Relaxed structures: In0.875Al0.125As/In0.6875Al0.3125As0.875Sb0.125 on GaSb(001)

Each layer is strained to the substrate's lattice, and an alloy is one quasirandom cell.

A superlattice of the two layers (Al9As45In39Sb3), relaxed in r2SCAN:
96
Lattice="8.6394 0 0 0 8.6394 0 0 0 35.5357" pbc="T T T"
In 0.036 0.001 0.703
In 0.007 4.314 0.708
In 4.299 0.018 0.782
Al 4.321 4.305 0.762
As 2.252 4.299 2.149
As 6.396 4.311 2.129
As 6.508 0.006 2.202
As 2.145 0.018 2.269
In 6.477 2.176 3.691
In 2.173 6.449 3.689
In 6.474 6.462 3.667
In 2.171 2.19 3.754
As 4.351 2.16 5.245
As 8.616 2.169 5.232
As 4.33 6.478 5.19
As 8.636 6.467 5.173
In 4.35 4.343 6.72
In 8.611 4.343 6.716
In 4.346 8.615 6.722
In 8.613 8.613 6.721
As 2.158 4.321 8.171
As 2.168 8.638 8.196
As 6.483 4.425 8.268
As 6.469 8.533 8.292
In 2.176 2.174 9.682
In 6.465 2.174 9.674
In 2.175 6.466 9.684
Al 6.465 6.462 9.679
As 8.634 2.15 11.148
As 4.427 6.376 11.115
As 8.531 6.486 11.052
As 4.325 2.26 11.207
Al 4.339 4.34 12.561
In 8.615 4.344 12.588
In 4.354 8.615 12.557
In 8.597 8.61 12.619
As 2.271 4.345 13.943
As 6.36 4.322 13.999
As 2.184 8.62 14.028
As 6.444 8.637 14.14
In 2.206 2.177 15.477
In 2.21 6.466 15.522
In 6.419 2.206 15.579
In 6.415 6.434 15.581
As 0.027 2.158 16.956
As 0.015 6.48 16.969
As 4.273 2.237 17.132
As 4.285 6.405 17.15
In 0.095 4.317 18.446
In 0 0.001 18.488
Al 4.204 4.318 18.478
In 4.308 0.004 18.61
Sb 6.399 4.313 19.948
As 2.241 4.326 19.96
As 6.521 0.004 20.07
As 2.109 8.632 20.067
In 2.145 2.19 21.517
In 2.132 6.448 21.546
In 6.509 2.115 21.631
In 6.521 6.521 21.618
As 4.288 2.145 23.036
As 4.307 6.492 23.026
As 0.044 2.26 23.131
As 0.023 6.385 23.17
Al 0.021 4.303 24.548
In 4.294 4.326 24.506
In 4.281 8.631 24.526
In 0.037 0.023 24.579
As 6.56 4.236 25.897
As 6.446 0.083 26.013
As 2.073 4.336 25.992
As 2.192 8.623 26.106
Al 2.244 2.179 27.292
Al 6.374 2.196 27.3
In 6.481 6.443 27.387
Al 2.157 6.463 27.367
Sb -0.001 2.134 28.69
As 4.295 2.261 28.692
As 4.199 6.388 28.77
As 0.118 6.514 28.755
Al 4.206 4.313 30.127
In 4.298 0.015 30.201
In 0.126 4.395 30.27
In 0.021 8.574 30.389
As 2.313 4.318 31.706
Sb 6.363 4.343 31.659
As 2.226 8.636 31.83
As 6.42 8.615 31.795
In 6.44 2.119 33.318
In 2.228 2.195 33.282
In 2.255 6.441 33.288
In 6.411 6.518 33.375
As 0.023 2.159 34.728
As 0.034 6.476 34.731
As 4.321 2.257 34.896
As 4.305 6.386 34.949
